Relaxed structures: I-43d Bi4Ge3O12(110) on R-3m NaYS2(10-11)

2 cells of Bi4Ge3O12(110) on 6 of NaYS2(10-11), with [1-11] along [2-31-1]; the film is strained by +4.9% and −2.8% in the plane and −0.1% along its normal. The learned potential PET-MAD placed the film on the substrate, for up to three pairs of terminations. DFT then relaxed up to 6 Å on each side of the interface, with the rest of the substrate held and the rest of the film rigid, and the same atoms of each slab alone.

The interface (40 Bi, 30 Ge, 36 Na, 120 O, 72 S and 36 Y atoms), relaxed in r2SCAN+rVV10:
334
Lattice="-5.9381 -6.6544 0 11.8761 -13.3088 0 0 0 53.76" pbc="T T F"
Na 7.883 -16.557 7.386
Na -2.014 -9.903 7.386
Na 5.903 -9.903 7.386
S 1.945 -14.828 7.902
S 5.974 -14.752 7.864
S 9.863 -14.828 7.902
S -0.034 -8.174 7.902
S -3.923 -8.098 7.864
S 3.994 -8.098 7.864
Y 3.936 -13.445 8.887
Y 7.941 -13.347 8.934
Y 1.956 -6.791 8.887
Y -1.956 -6.692 8.934
Y 5.961 -6.692 8.934
Y -0.023 -0.136 8.887
S 5.911 -11.57 9.608
S -3.986 -4.915 9.608
S 3.932 -4.915 9.608
S 2.008 -11.612 9.66
S 9.925 -11.612 9.66
S 0.028 -4.957 9.66
Na 5.91 -16.287 10.406
Na 0.032 -9.644 10.421
Na 3.93 -9.632 10.406
Na 7.949 -9.644 10.421
Na -1.948 -2.989 10.421
Na 1.951 -2.978 10.406
S 3.97 -14.353 11.371
S 7.906 -14.344 11.377
S -1.99 -7.689 11.377
S 1.99 -7.699 11.371
S 5.927 -7.689 11.377
S 0.011 -1.044 11.371
Y 1.985 -12.616 12.18
Y 5.935 -12.606 12.183
Y 9.902 -12.616 12.18
Y -3.962 -5.951 12.183
Y 0.005 -5.961 12.18
Y 3.956 -5.951 12.183
S 5.938 -17.596 13.051
S 0 -10.942 13.051
S 3.959 -10.942 13.051
S 7.917 -10.942 13.051
S -1.979 -4.288 13.051
S 1.979 -4.288 13.051
Na 3.959 -15.664 13.874
Na 7.917 -15.664 13.874
Na -1.979 -9.009 13.874
Na 1.979 -9.009 13.874
Na 5.938 -9.009 13.874
Na 0 -2.355 13.874
S 1.979 -13.731 14.697
S 5.938 -13.731 14.697
S 9.897 -13.731 14.697
S -3.959 -7.077 14.697
S 0 -7.077 14.697
S 3.959 -7.077 14.697
Y 5.938 -18.697 15.563
Y 0 -12.042 15.563
Y 3.959 -12.042 15.563
Y 7.917 -12.042 15.563
Y -1.979 -5.388 15.563
Y 1.979 -5.388 15.563
S 3.959 -17.008 16.428
S 7.917 -17.008 16.428
S -1.979 -10.353 16.428
S 1.979 -10.353 16.428
S 5.938 -10.353 16.428
S 0 -3.699 16.428
Na 1.979 -15.075 17.251
Na 5.938 -15.075 17.251
Na 9.897 -15.075 17.251
Na -3.959 -8.421 17.251
Na 0 -8.421 17.251
Na 3.959 -8.421 17.251
S 5.938 -19.797 18.075
S 0 -13.143 18.075
S 3.959 -13.143 18.075
S 7.917 -13.143 18.075
S -1.979 -6.488 18.075
S 1.979 -6.488 18.075
Y 1.979 -11.454 18.94
Y 5.938 -11.454 18.94
Y 9.897 -11.454 18.94
Y -3.959 -4.799 18.94
Y 0 -4.799 18.94
Y 3.959 -4.799 18.94
S 5.938 -16.419 19.806
S 0 -9.765 19.806
S 3.959 -9.764 19.806
S 7.917 -9.764 19.806
S -1.979 -3.11 19.806
S 1.979 -3.11 19.806
Na 3.959 -14.486 20.629
Na 7.917 -14.486 20.629
Na -1.979 -7.832 20.629
Na 1.979 -7.832 20.629
Na 5.938 -7.832 20.629
Na 0 -1.178 20.629
S 1.979 -12.554 21.452
S 5.938 -12.554 21.452
S 9.897 -12.554 21.452
S -3.959 -5.899 21.452
S 0 -5.899 21.452
S 3.959 -5.899 21.452
Y 5.937 -17.57 22.249
Y 7.834 -10.857 22.286
Y -1.957 -4.225 22.275
Y 0.001 -10.89 22.403
Y 3.972 -10.824 22.372
Y 2.006 -4.223 22.372
S 3.956 -15.853 23.048
S 7.902 -15.83 23.124
S -0.024 -2.478 23.095
S -1.986 -9.185 23.31
S 1.982 -9.225 23.278
S 5.965 -9.173 23.288
Na 5.865 -13.901 23.933
Na -3.968 -7.239 23.926
Na 9.873 -13.902 24.021
Na 1.999 -13.86 24.056
Na 0.08 -7.299 24.146
Na 3.929 -7.291 24.298
S 5.969 -18.666 24.794
S 4.088 -11.983 24.785
S 7.888 -12.033 24.753
S -2.033 -5.259 24.849
S 1.891 -5.208 24.921
S -0.059 -11.967 24.987
Y 3.941 -17.034 25.346
Y 7.849 -16.839 25.537
Y -0.178 -3.41 25.632
Y 2.113 -10.438 25.82
Y -2.005 -10.257 25.9
Y 5.957 -10.323 25.965
S 5.796 -15.402 26.398
S 2.222 -15.363 26.462
S 9.633 -15.228 26.642
S -4.17 -8.307 26.557
S 0.066 -8.749 26.785
S 3.974 -8.73 26.83
Na 7.487 -13.303 27.106
Na -2.08 -6.766 27.122
O 2.605 -11.741 27.546
O 0.338 -4.118 27.59
O 6.54 -11.094 27.934
Na 6.253 -7.193 27.921
O 3.16 -3.83 28.017
Bi 1.256 -6.078 28.222
Ge 1.498 -3.026 28.397
Bi 4.036 -15.627 28.508
O 9.135 -11.853 28.545
Ge 3.504 -12.605 28.748
O -0.872 -6.122 28.832
O 5.075 -13.558 28.886
Bi 10.658 -13.434 29.011
O 2.521 -13.996 29.139
Ge 7.676 -11.075 29.247
Bi 1.928 -9.729 29.293
O 3.642 -6.396 29.277
O 6.282 -16.242 29.553
O 0.74 -1.885 29.565
O -2.29 -8.54 29.846
O 1.555 -4.483 29.793
O 0.807 -7.847 29.944
Ge -0.935 -7.461 29.954
O 3.412 -11.486 30.065
O 8.275 -9.711 30.211
O 5.872 -7.824 30.209
Bi 3.653 -4.263 30.162
O 5.974 -19.034 30.366
O -3.319 -4.763 30.387
Ge 6.898 -17.541 30.537
Ge 4.192 -7.456 30.538
Bi 6.534 -14.005 30.588
O 6.932 -11.949 30.575
O 9.503 -13.845 30.748
O 0.711 -10.61 30.835
O 3.365 -8.997 30.759
Bi 1.718 -14.441 31.339
Bi -4.197 -7.766 31.358
Bi -1.463 -4.523 31.419
O -1.174 -6.686 31.525
Bi 4.716 -10.79 31.63
O 5.058 -13.188 31.97
O 3.724 -6.644 32.015
O 2.399 -3.06 32.005
O 6.441 -17.065 32.186
Ge 10.008 -14.359 32.373
O 9.102 -15.85 32.512
Ge 1.169 -11.042 32.471
O -0.167 -1.427 32.557
Bi 0.953 -7.409 32.745
Bi 4.029 -17.528 32.757
O 0.521 -12.642 32.754
O 2.917 -11.191 32.778
O 3.83 -15.401 32.917
O 6.399 -8.732 32.916
O 0.85 -5.271 32.883
O -2.43 -5.059 33.242
Ge 5 -14.214 33.419
Ge 2.08 -4.133 33.359
O 9.543 -13.127 33.592
O 0.636 -9.8 33.592
O 6.677 -14.678 33.749
O 3.708 -4.697 33.749
Bi 7.681 -16.649 33.919
Bi 4.712 -6.668 33.919
O 5.305 -10.862 33.95
O -3.602 -7.535 33.95
O 8.176 -10.767 34.121
O -0.731 -7.44 34.121
Ge 6.685 -9.822 34.255
Ge -2.222 -6.495 34.255
O 5.241 -17.375 34.52
O 2.272 -7.393 34.52
O 4.361 -13.42 34.821
O 1.392 -3.439 34.821
Bi 8.035 -13.071 35.186
Bi 3.582 -11.404 35.176
Bi -0.872 -9.744 35.186
Bi 0.613 -1.422 35.176
O 8.813 -15.085 35.54
O -0.094 -11.758 35.54
O 6.721 -9.057 35.834
O -2.186 -5.73 35.834
Ge 5.203 -18.135 36.101
Ge 2.234 -8.154 36.101
O 6.691 -19.085 36.237
O 3.722 -9.103 36.237
Bi 3.224 -14.985 36.44
O 9.757 -12.513 36.41
O 0.85 -9.186 36.41
Bi 0.255 -5.003 36.44
O 2.216 -13.019 36.606
O -0.753 -3.037 36.606
O 5.09 -11.469 36.771
O -3.818 -8.141 36.771
Ge 9.483 -15.813 36.995
Ge 0.576 -12.486 36.995
O 4.957 -16.866 37.278
O 1.988 -6.885 37.278
O 8.261 -16.985 37.425
O 5.292 -7.004 37.425
Bi 5.457 -9.144 37.625
Bi -3.45 -5.817 37.625
O 7.305 -13.024 37.675
O -1.602 -9.697 37.675
O 4.736 -14.205 37.794
O 1.767 -4.223 37.794
Ge 5.587 -12.687 37.934
Ge -3.32 -9.359 37.934
O 2.11 -15.401 38.257
O -0.859 -5.419 38.257
O 9.61 -14.847 38.453
O 0.703 -11.52 38.453
Bi 6.19 -16.086 38.875
Bi 9.151 -12.757 38.876
Bi 0.244 -9.43 38.876
Bi 3.221 -6.104 38.875
O 6.642 -18.173 39.297
O 3.673 -8.191 39.297
O 5.079 -12.075 39.498
O -3.829 -8.748 39.498
Ge 2.621 -16.009 39.822
Ge -0.348 -6.027 39.822
O 7.712 -10.875 39.961
O -1.195 -7.548 39.961
O 4.341 -16.343 40.078
Bi 2.486 -12.467 40.123
O 1.372 -6.361 40.078
Bi -0.483 -2.485 40.123
O 11.237 -13.655 40.325
O 2.33 -10.328 40.325
O 7.917 -13.546 40.469
O -0.99 -10.218 40.469
Ge 6.518 -19.137 40.758
Ge 3.549 -9.155 40.758
O 2.232 -14.737 40.971
O -0.737 -4.755 40.971
O 5.185 -9.655 41.138
O -3.722 -6.328 41.138
O 6.701 -15.851 41.305
Bi 6.16 -11.6 41.307
Bi -2.747 -8.273 41.307
O 3.732 -5.87 41.305
O 9.583 -15.804 41.388
O 0.676 -12.477 41.388
Ge 8.127 -14.853 41.619
Ge -0.78 -11.526 41.619
O 3.796 -12.313 41.879
O 0.827 -2.331 41.879
O 5.814 -18.485 42.274
O 2.845 -8.504 42.274
Bi 4.887 -16.343 42.464
Bi 1.918 -6.362 42.464
Bi 6.7 -7.999 42.665
Bi -2.207 -4.672 42.665
O 7.619 -9.983 42.803
O -1.288 -6.656 42.803
O 8.203 -14.236 43.28
O -0.704 -10.909 43.28
Ge 3.735 -12.95 43.525
Ge 0.766 -2.968 43.525
O 5.005 -14.208 43.654
O 2.036 -4.227 43.654
Bi 10.927 -13.187 43.849
Bi 2.02 -9.86 43.849
O 2.223 -13.71 43.872
O 9.623 -11.422 43.95
O 0.716 -8.095 43.95
O -0.746 -3.728 43.872
O 6.463 -16.459 43.976
O 3.494 -6.478 43.976
Ge 8.022 -10.847 44.285
Ge -0.885 -7.519 44.285
O 6.627 -11.97 44.481
O 3.872 -11.464 44.481
O -2.28 -8.643 44.481
O 0.903 -1.482 44.481
O 5.379 -8.703 44.689
O -3.528 -5.376 44.689
Bi 6.839 -14.496 44.904
Bi 3.87 -4.515 44.904
Ge 7.033 -17.607 45.26
Ge 4.064 -7.626 45.26
O 5.844 -18.884 45.511
O 2.875 -8.903 45.511
O 7.653 -9.979 45.74
O -1.254 -6.652 45.74
Bi 5.538 -10.555 45.792
Bi -3.369 -7.228 45.792
O 7.436 -16.341 46.331
O 4.467 -6.359 46.331

The strained slab of I-43d Bi4Ge3O12(110) alone (40 Bi, 30 Ge and 120 O atoms), relaxed in r2SCAN+rVV10:
190
Lattice="-5.9381 -6.6544 0 11.8761 -13.3088 0 0 0 32" pbc="T T F"
O 0.053 -3.805 6.61
O 8.292 -10.215 6.771
Bi 0.681 -5.895 7.121
O 3.16 -11.339 7.226
O 2.806 -3.484 7.301
Bi 4.096 -15.76 7.439
O 2.71 -14.216 7.848
O -1.295 -6.057 7.798
Ge 1.133 -3.137 7.767
O 8.547 -12.758 7.979
O 5.244 -13.477 8.057
Bi 10.64 -13.503 8.108
Ge 3.619 -12.734 8.125
Bi 1.776 -9.861 8.137
Ge 8.063 -11.06 8.266
O 3.386 -6.406 8.345
O 5.794 -18.491 8.614
O 0.489 -7.848 8.555
O 6.593 -15.865 8.737
O 0.612 -1.773 8.734
O 1.18 -4.654 8.894
Ge -1.158 -7.371 8.969
O 3.335 -16.744 9.213
O -2.447 -8.484 9.225
Bi 3.419 -4.339 9.163
O 6.694 -11.359 9.297
O 5.771 -7.772 9.328
Bi 6.855 -13.689 9.438
O 3.299 -9.129 9.371
Ge 6.871 -17.399 9.506
Ge 4.057 -7.527 9.502
O -3.434 -4.877 9.549
O 3.161 -12.267 9.765
O 0.733 -10.523 9.861
O 9.953 -13.667 10.038
Bi 1.553 -14.253 10.492
Bi -1.57 -4.472 10.491
Bi -4.152 -7.772 10.583
O -1.132 -6.592 10.558
Bi 4.647 -10.939 10.712
O 2.233 -3.142 11.048
O 3.61 -6.933 11.111
O 6.37 -17.293 11.216
O 5.391 -12.98 11.159
O 9.028 -15.83 11.522
Ge 1.187 -10.97 11.496
Ge 10.074 -14.415 11.608
O 0.536 -12.609 11.706
Bi 4.029 -17.449 11.762
Bi 0.922 -7.429 11.803
O 3.865 -15.29 11.865
O -0.148 -1.613 11.875
O 2.87 -10.983 11.982
O 0.82 -5.328 12.015
O 6.396 -8.606 12.096
O -2.458 -5.059 12.329
Ge 5.027 -14.127 12.443
Ge 2.029 -4.173 12.461
O 9.512 -13.131 12.666
O 0.605 -9.804 12.666
O 6.646 -14.683 12.823
O 3.677 -4.701 12.823
Bi 7.65 -16.653 12.993
O 5.275 -10.866 13.024
O -3.633 -7.539 13.024
Bi 4.681 -6.672 12.993
O 8.145 -10.771 13.196
O -0.762 -7.444 13.196
Ge 6.655 -9.827 13.33
Ge -2.252 -6.499 13.33
O 5.21 -17.379 13.594
O 2.241 -7.397 13.594
O 4.33 -13.425 13.895
O 1.361 -3.443 13.895
Bi 8.005 -13.075 14.26
Bi 3.552 -11.408 14.25
Bi -0.903 -9.748 14.26
Bi 0.583 -1.426 14.25
O 8.782 -15.09 14.615
O -0.125 -11.763 14.615
O 6.69 -9.061 14.909
O -2.217 -5.734 14.909
Ge 5.172 -18.14 15.175
Ge 2.203 -8.158 15.175
O 6.66 -19.089 15.312
O 3.691 -9.108 15.312
Bi 3.193 -14.989 15.514
O 9.726 -12.517 15.485
O 0.819 -9.19 15.485
Bi 0.224 -5.008 15.514
O 2.186 -13.023 15.68
O -0.783 -3.041 15.68
O 5.059 -11.473 15.846
O -3.848 -8.146 15.846
Ge 9.453 -15.818 16.069
Ge 0.546 -12.491 16.069
O 4.926 -16.871 16.353
O 1.957 -6.889 16.353
O 8.23 -16.989 16.499
O 5.261 -7.008 16.499
O 7.274 -13.028 16.749
O -1.633 -9.701 16.749
Bi 5.426 -9.148 16.7
Bi -3.481 -5.821 16.7
O 4.705 -14.209 16.869
O 1.736 -4.228 16.869
Ge 5.556 -12.691 17.009
Ge -3.351 -9.364 17.009
O 2.079 -15.405 17.332
O -0.89 -5.423 17.332
O 9.579 -14.851 17.527
O 0.672 -11.524 17.527
Bi 6.159 -16.09 17.95
Bi 3.19 -6.109 17.95
Bi 9.12 -12.761 17.95
Bi 0.213 -9.434 17.95
O 6.612 -18.177 18.372
O 3.643 -8.196 18.372
O 5.048 -12.079 18.572
O -3.859 -8.752 18.572
Ge 2.59 -16.013 18.896
Ge -0.379 -6.032 18.896
O 7.681 -10.879 19.035
O -1.226 -7.552 19.035
O 4.31 -16.347 19.152
Bi 2.455 -12.471 19.198
O 1.341 -6.365 19.152
Bi -0.514 -2.489 19.198
O 11.206 -13.66 19.399
O 2.299 -10.333 19.399
O 7.886 -13.55 19.544
O -1.021 -10.223 19.544
Ge 6.487 -19.141 19.832
Ge 3.518 -9.16 19.832
O 2.201 -14.741 20.045
O -0.768 -4.76 20.045
O 5.154 -9.66 20.212
O -3.753 -6.333 20.212
O 6.67 -15.856 20.38
Bi 6.129 -11.605 20.382
Bi -2.778 -8.278 20.382
O 3.701 -5.874 20.38
O 9.552 -15.808 20.462
O 0.645 -12.481 20.462
Ge 8.096 -14.857 20.693
Ge -0.811 -11.53 20.693
O 3.766 -12.317 20.953
O 0.797 -2.335 20.953
O 5.784 -18.49 21.348
O 2.815 -8.508 21.348
Bi 4.857 -16.347 21.539
Bi 1.888 -6.366 21.539
Bi 6.67 -8.003 21.74
Bi -2.237 -4.676 21.74
O 7.588 -9.987 21.877
O -1.319 -6.66 21.877
O 8.172 -14.241 22.354
O -0.735 -10.913 22.354
Ge 3.704 -12.954 22.599
Ge 0.735 -2.973 22.599
O 4.975 -14.212 22.729
O 2.006 -4.231 22.729
O 2.192 -13.714 22.946
Bi 10.896 -13.192 22.924
Bi 1.989 -9.864 22.924
O -0.777 -3.732 22.946
O 9.593 -11.427 23.024
O 0.686 -8.099 23.024
O 6.433 -16.463 23.051
O 3.464 -6.482 23.051
Ge 7.991 -10.851 23.36
Ge -0.916 -7.524 23.36
O 6.596 -11.974 23.555
O 3.841 -11.468 23.555
O -2.311 -8.647 23.555
O 0.872 -1.487 23.555
O 5.348 -8.707 23.764
O -3.559 -5.38 23.764
Bi 6.808 -14.501 23.978
Bi 3.839 -4.519 23.978
Ge 7.002 -17.612 24.334
Ge 4.033 -7.63 24.334
O 5.813 -18.889 24.585
O 2.844 -8.907 24.585
O 7.622 -9.984 24.815
O -1.285 -6.657 24.815
Bi 5.508 -10.559 24.867
Bi -3.399 -7.232 24.867
O 7.405 -16.345 25.405
O 4.436 -6.364 25.405

The interface (40 Bi, 30 Ge, 36 Na, 120 O, 72 S and 36 Y atoms), relaxed in r2SCAN+rVV10:
334
Lattice="-5.9381 -6.6544 0 11.8761 -13.3088 0 0 0 51.2" pbc="T T F"
Na 7.883 -16.557 6.504
Na -2.014 -9.903 6.504
Na 5.903 -9.903 6.504
S 1.945 -14.828 7.021
S 5.974 -14.752 6.982
S 9.863 -14.828 7.021
S -0.034 -8.174 7.021
S -3.923 -8.098 6.982
S 3.994 -8.098 6.982
Y 3.936 -13.445 8.006
Y 1.956 -6.791 8.006
Y -0.023 -0.136 8.006
Y 7.941 -13.347 8.053
Y -1.956 -6.692 8.053
Y 5.961 -6.692 8.053
S 5.911 -11.57 8.726
S -3.986 -4.915 8.726
S 3.932 -4.915 8.726
S 2.008 -11.612 8.778
S 9.925 -11.612 8.778
S 0.028 -4.957 8.778
Na 5.91 -16.287 9.525
Na 0.032 -9.644 9.539
Na 3.93 -9.632 9.525
Na 7.949 -9.644 9.539
Na -1.948 -2.989 9.539
Na 1.951 -2.978 9.525
S 3.97 -14.353 10.49
S 7.906 -14.344 10.496
S -1.99 -7.689 10.496
S 1.99 -7.699 10.49
S 5.927 -7.689 10.496
S 0.011 -1.044 10.49
Y 1.985 -12.616 11.298
Y 5.935 -12.606 11.302
Y 9.902 -12.616 11.298
Y -3.962 -5.951 11.302
Y 0.005 -5.961 11.298
Y 3.956 -5.951 11.302
S 5.938 -17.596 12.169
S 0 -10.942 12.169
S 3.959 -10.942 12.169
S 7.917 -10.942 12.169
S -1.979 -4.288 12.169
S 1.979 -4.288 12.169
Na 3.959 -15.664 12.993
Na 7.917 -15.664 12.993
Na -1.979 -9.009 12.993
Na 1.979 -9.009 12.993
Na 5.938 -9.009 12.993
Na 0 -2.355 12.993
S 1.979 -13.731 13.816
S 5.938 -13.731 13.816
S 9.897 -13.731 13.816
S -3.959 -7.077 13.816
S 0 -7.077 13.816
S 3.959 -7.077 13.816
Y 5.938 -18.697 14.681
Y 0 -12.042 14.681
Y 3.959 -12.042 14.681
Y 7.917 -12.042 14.681
Y -1.979 -5.388 14.681
Y 1.979 -5.388 14.681
S 3.959 -17.008 15.547
S 7.917 -17.008 15.547
S -1.979 -10.353 15.547
S 1.979 -10.353 15.547
S 5.938 -10.353 15.547
S 0 -3.699 15.547
Na 1.979 -15.075 16.37
Na 5.938 -15.075 16.37
Na 9.897 -15.075 16.37
Na -3.959 -8.421 16.37
Na 0 -8.421 16.37
Na 3.959 -8.421 16.37
S 5.938 -19.797 17.193
S 0 -13.143 17.193
S 3.959 -13.143 17.193
S 7.917 -13.143 17.193
S -1.979 -6.488 17.193
S 1.979 -6.488 17.193
Y 1.979 -11.454 18.059
Y 5.938 -11.454 18.059
Y 9.897 -11.454 18.059
Y -3.959 -4.799 18.059
Y 0 -4.799 18.059
Y 3.959 -4.799 18.059
S 5.938 -16.419 18.924
S 0 -9.765 18.924
S 3.959 -9.764 18.924
S 7.917 -9.764 18.924
S -1.979 -3.11 18.924
S 1.979 -3.11 18.924
Na 3.959 -14.486 19.747
Na 7.917 -14.486 19.747
Na -1.979 -7.832 19.747
Na 1.979 -7.832 19.747
Na 5.938 -7.832 19.747
Na 0 -1.178 19.747
S 1.979 -12.554 20.57
S 5.938 -12.554 20.57
S 9.897 -12.554 20.57
S -3.959 -5.899 20.57
S 0 -5.899 20.57
S 3.959 -5.899 20.57
Y -0.059 -10.894 21.389
Y 4.003 -10.902 21.352
Y 5.893 -17.528 21.469
Y 7.983 -10.853 21.481
Y -1.951 -4.222 21.476
Y 1.948 -4.171 21.479
S 1.971 -9.162 22.121
S 5.925 -9.112 22.149
S 7.935 -15.822 22.233
S 3.968 -15.881 22.326
S -1.961 -9.163 22.338
S -0.015 -2.516 22.384
Na 2.097 -13.865 22.98
Na 5.913 -13.931 23.065
Na 3.901 -7.183 23.115
Na 9.853 -13.803 23.226
Na -3.973 -7.194 23.216
Na 0.009 -7.162 23.225
S 4.062 -11.922 23.902
S -0.048 -11.987 23.951
S 2.035 -5.265 24.004
S 5.893 -18.621 24.091
S 7.88 -11.84 24.119
S -1.958 -5.208 24.083
Y 1.984 -10.335 24.38
Y 7.82 -16.845 24.64
Y 5.972 -10.016 24.567
Y -1.974 -10.191 24.828
Y 0.127 -3.643 25.002
S 1.885 -15.026 25.337
Y 3.968 -16.846 25.372
S 6.005 -15.264 25.444
S 3.856 -8.731 25.504
S 0.185 -8.739 25.58
S -3.886 -8.558 25.648
S 9.71 -15.17 25.803
Na 6.044 -12.783 26.223
O 0.34 -4.118 27.127
O 5.165 -17.854 27.248
Na 4.939 -7.047 27.175
Bi -5.786 -6.483 27.332
O 4.346 -13.42 27.549
Bi 2.09 -9.441 27.472
Na -1.563 -7.877 27.452
O 3.265 -16.184 27.695
Ge 8.807 -14.55 27.767
O -2.145 -10.121 27.843
O 2.306 -7.421 27.848
Bi 2.468 -14.189 27.856
O 7.454 -13.47 27.884
O -3.339 -6.665 28.121
O 5.706 -11.142 28.34
Bi -1.593 -4.625 28.34
O 10.246 -13.732 28.428
Bi 1.644 -3.22 28.505
Ge 4.62 -16.832 28.624
O 8.702 -16.009 28.731
O -0.47 -12.265 28.804
O -0.401 -6.447 28.831
O 0.303 -9.49 28.95
Ge -1.027 -10.633 29.078
O 5.719 -8.321 29.109
Ge 1.331 -6.609 29.07
O 5.767 -15.653 29.163
Bi 5.681 -13.33 29.193
O 2.147 -5.092 29.349
O 3.344 -9.751 29.403
O 6.436 -19.397 29.521
Ge 5.157 -9.966 29.466
Ge -3.694 -6.407 29.806
O -0.373 -3.62 29.848
O 3.103 -14.113 30.009
O 4.097 -17.716 30.05
O -2.757 -4.983 30.245
Bi 4.871 -6.843 30.485
Bi 7.616 -16.406 30.616
O 1.562 -7.541 30.559
Bi 10.459 -13.103 30.737
O -1.473 -10.862 30.847
Bi 1.672 -9.759 30.907
O 7.433 -14.273 30.988
O -3.191 -7.536 31.021
O 5.733 -10.28 31.117
Ge 2.495 -13.242 31.383
O 0.739 -12.988 31.494
Ge -0.672 -3.136 31.526
O 3.21 -11.671 31.631
O 0.182 -1.629 31.72
Bi 8.452 -9.977 31.799
Bi -0.433 -6.658 31.814
O -2.345 -2.696 31.818
O 8.596 -12.104 32.116
O -0.286 -8.794 32.148
O 5.97 -18.938 32.164
O 3.128 -9.024 32.273
Ge -1.538 -9.971 32.423
Ge 7.384 -13.327 32.452
O 2.871 -14.36 32.661
O -0.098 -4.379 32.661
O 5.737 -12.809 32.818
O -3.17 -9.482 32.818
O 7.109 -16.625 33.019
Bi 4.734 -10.838 32.988
Bi -4.174 -7.511 32.988
O 4.14 -6.644 33.019
O 4.239 -16.72 33.191
O 1.269 -6.739 33.191
Ge 5.729 -17.665 33.325
Ge 2.76 -7.683 33.325
O 7.174 -10.113 33.589
O -1.733 -6.785 33.589
O 8.053 -14.067 33.89
O -0.854 -10.74 33.89
Bi 8.832 -16.084 34.245
Bi -0.075 -12.756 34.245
Bi 4.379 -14.416 34.255
Bi 1.41 -4.434 34.255
O 3.601 -12.402 34.61
O 0.632 -2.42 34.61
O 5.693 -18.43 34.903
O 2.724 -8.449 34.903
Ge 7.211 -9.352 35.17
Ge -1.696 -6.025 35.17
O 5.723 -8.402 35.307
O -3.184 -5.075 35.307
O 2.657 -14.974 35.48
Bi 9.19 -12.502 35.509
Bi 0.283 -9.175 35.509
O -0.312 -4.993 35.48
O 10.198 -14.469 35.675
O 1.291 -11.141 35.675
O 7.325 -16.018 35.84
O 4.356 -6.037 35.84
Ge 2.931 -11.674 36.064
Ge -0.038 -1.692 36.064
O 7.457 -10.621 36.347
O -1.45 -7.294 36.347
O 4.154 -10.502 36.494
O -4.753 -7.175 36.494
Bi 6.957 -18.343 36.694
O 5.109 -14.463 36.744
Bi 3.988 -8.362 36.694
O 2.14 -4.482 36.744
O 7.678 -13.282 36.864
O -1.229 -9.955 36.864
Ge 6.827 -14.801 37.004
Ge 3.858 -4.819 37.004
O 10.304 -12.087 37.327
O 1.397 -8.759 37.327
O 2.804 -12.64 37.522
O -0.165 -2.659 37.522
Bi 3.263 -14.73 37.945
Bi 6.225 -11.401 37.944
Bi -2.683 -8.074 37.944
Bi 0.294 -4.749 37.945
O 5.772 -9.314 38.367
O -3.135 -5.987 38.367
O 7.336 -15.412 38.567
O 4.367 -5.431 38.567
Ge 9.793 -11.478 38.891
Ge 0.886 -8.151 38.891
O 4.703 -16.612 39.03
O 1.733 -6.631 39.03
O 8.073 -11.145 39.147
O -0.834 -7.817 39.147
Bi 9.928 -15.021 39.193
Bi 1.021 -11.694 39.193
O 1.177 -13.832 39.394
O -1.791 -3.85 39.394
O 4.497 -13.942 39.538
O 1.528 -3.96 39.538
Ge 5.896 -8.35 39.827
Ge -3.011 -5.023 39.827
O 7.232 -17.687 40
O 10.146 -12.753 40.025
O 1.239 -9.426 40.025
O 4.263 -7.705 40
Bi 6.2 -15.769 40.388
O 5.727 -11.598 40.39
O -3.18 -8.271 40.39
Bi 3.231 -5.787 40.388
O 2.85 -11.714 40.467
O -0.118 -1.733 40.467
Ge 4.34 -12.628 40.66
Ge 1.371 -2.646 40.66
O 8.824 -15.358 41.135
O -0.083 -12.03 41.135
Bi 6.027 -19.332 41.273
Bi 3.058 -9.351 41.273
O 6.206 -9.067 41.465
O -2.701 -5.74 41.465
Bi 7.523 -11.281 41.638
Bi -1.384 -7.953 41.638
O 5.161 -17.366 41.867
O 2.192 -7.384 41.867
O 4.415 -13.396 42.221
O 1.446 -3.415 42.221
O 7.385 -13.357 42.385
O -1.522 -10.03 42.385
Ge 8.831 -14.337 42.548
Ge -0.076 -11.01 42.548
O 10.354 -13.35 42.57
O 1.446 -10.023 42.57
O 2.912 -16.036 42.922
O -0.057 -6.055 42.922
Bi 2.13 -13.992 43.136
Bi -0.839 -4.01 43.136
O 6.158 -11.026 43.303
Ge 5.62 -9.372 43.289
O -2.749 -7.699 43.303
Ge -3.287 -6.045 43.289
Ge 4.471 -16.736 43.392
Ge 1.503 -6.755 43.392
O 3.884 -9.38 43.464
O -5.023 -6.053 43.464
O 5.597 -15.529 43.919
O 2.627 -5.547 43.919
Bi 5.397 -13.441 44.146
Bi 2.428 -3.46 44.146
O 9.178 -14.798 44.197
O 0.271 -11.471 44.197
O 6.438 -8.224 44.237
O -2.47 -4.897 44.237
Bi 10.854 -13.329 44.639
O 10.115 -11.374 44.553
Bi 1.947 -10.002 44.639
O 1.208 -8.047 44.553
O 3.35 -13.434 44.712
O 0.381 -3.452 44.712
